Relaxed structures: Fm-3m SrS(100) on Pm-3m SrZrO3(100)

1 cell of SrS(100) on 1 of SrZrO3(100), with [01-1] along [010]; the film is strained by −2.8% and −2.8% in the plane and +1.1% along its normal. The learned potential PET-MAD placed the film on the substrate, for up to three pairs of terminations. DFT then relaxed up to 6 Å on each side of the interface, with the rest of the substrate held and the rest of the film rigid, and the same atoms of each slab alone.

The interface (15 O, 6 S, 11 Sr and 5 Zr atoms), relaxed in r2SCAN+rVV10:
37
Lattice="4.1398 0 0 0 4.1398 0 0 0 50.4" pbc="T T F"
O 2.052 2.053 7.092
Sr 0.012 0.011 7.403
Zr 2.069 2.069 9.117
O 4.137 2.063 9.174
O 2.067 4.137 9.174
O 2.069 2.069 11.249
Sr 0 4.137 11.31
O 2.07 0 13.305
O 0 2.07 13.305
Zr 2.07 2.07 13.305
Sr 0 0 15.375
O 2.07 2.07 15.375
O 2.07 0 17.445
O 0 2.07 17.445
Zr 2.07 2.07 17.445
Sr 0 0 19.515
O 2.07 2.07 19.515
O 0.003 2.039 21.576
Zr 2.071 2.067 21.577
O 2.079 4.13 21.578
Sr 4.134 0.033 23.677
O 2.074 2.05 23.65
O 0.001 2.058 25.662
Zr 2.07 2.074 25.685
O 2.073 4.137 25.664
Sr 0 0.004 27.898
S 2.07 2.072 28.301
S 0 0.003 31.12
Sr 2.07 2.073 31.215
Sr 4.139 0.003 34.205
S 2.069 2.073 34.205
S 4.139 0.003 37.25
Sr 2.069 2.073 37.25
Sr 0.003 0.006 40.297
S 2.073 2.078 40.279
S 0.005 0.008 43.313
Sr 2.075 2.076 43.271

The strained slab of Fm-3m SrS(100) alone (6 S and 6 Sr atoms), relaxed in r2SCAN+rVV10:
12
Lattice="4.1398 0 0 0 4.1398 0 0 0 28.8" pbc="T T F"
S 2.074 2.077 6.812
Sr 0.004 0.006 6.856
Sr 2.071 2.076 9.832
S 0 0.007 9.85
Sr 4.138 0.004 12.879
S 2.068 2.074 12.879
S 4.138 0.004 15.924
Sr 2.068 2.074 15.924
Sr 0.002 0.008 18.972
S 2.072 2.079 18.954
Sr 2.074 2.078 21.945
S 0.004 0.009 21.988

The interface (15 O, 6 S, 11 Sr and 5 Zr atoms), relaxed in r2SCAN+rVV10:
37
Lattice="4.1398 0 0 0 4.1398 0 0 0 50.4" pbc="T T F"
O 0.002 2.064 7.093
Zr 2.068 2.065 7.08
O 2.075 4.136 7.092
Sr 4.132 4.134 8.913
O 2.075 2.068 9.033
O 0.004 2.07 11.119
Zr 2.071 2.069 11.125
O 2.084 4.139 11.122
Sr 0 0 13.171
O 2.07 2.07 13.171
O 2.07 0 15.241
O 0 2.07 15.241
Zr 2.07 2.07 15.241
Sr 0 0 17.31
O 2.07 2.07 17.31
O 2.07 0 19.38
O 0 2.07 19.38
Zr 2.07 2.07 19.38
Sr 0.011 0 21.395
O 2.061 2.069 21.443
O 2.067 0.01 23.491
Zr 2.071 2.085 23.547
O 4.138 2.091 23.493
Sr 0.004 0.044 25.281
O 2.062 2.036 25.605
Sr 2.067 2.067 28.095
S 4.136 4.136 28.175
S 2.066 2.066 31.178
Sr 4.136 4.136 31.196
Sr 2.066 2.066 34.218
S 4.136 4.136 34.218
S 2.066 2.066 37.263
Sr 4.136 4.136 37.263
S 0 0.002 40.292
Sr 2.069 2.07 40.31
Sr 0.001 0 43.284
S 2.071 2.071 43.326
